Relaxed crystal structures

Y4SbS2 (Cmcm), relaxed in r2SCAN:
{"group": "Cmcm", "cell": {"a": 4.055, "b": 12.889, "c": 13.283}, "sites": [["Y", "4a", 0, 0, 0], ["Y", "4c", 0, 0.4339, 0.25], ["Y", "8f", 0, 0.2653, 0.6152], ["Sb", "4c", 0, 0.1103, 0.25], ["S", "8f", 0, 0.3675, 0.0596]]}

Ag3SbS3 (R3c), relaxed in r2SCAN:
{"group": "R3c", "cell": {"a": 10.931, "c": 9.261}, "sites": [["Ag", "18b", 0.0415, 0.4139, 0], ["Sb", "6a", 0, 0, 0.1333], ["S", "18b", 0.2135, 0.441, 0.6656]]}

RbAg2SbS4 (P3221), relaxed in r2SCAN:
{"group": "P3_221", "cell": {"a": 6.668, "c": 16.762}, "sites": [["Rb", "3a", 0.4432, 0, "2/3"], ["Ag", "6c", 0.0925, 0.3977, 0.5726], ["Sb", "3b", 0.2798, 0, "1/6"], ["S", "6c", 0.0229, 0.4987, 0.9469], ["S", "6c", 0.093, 0.7615, 0.5064]]}
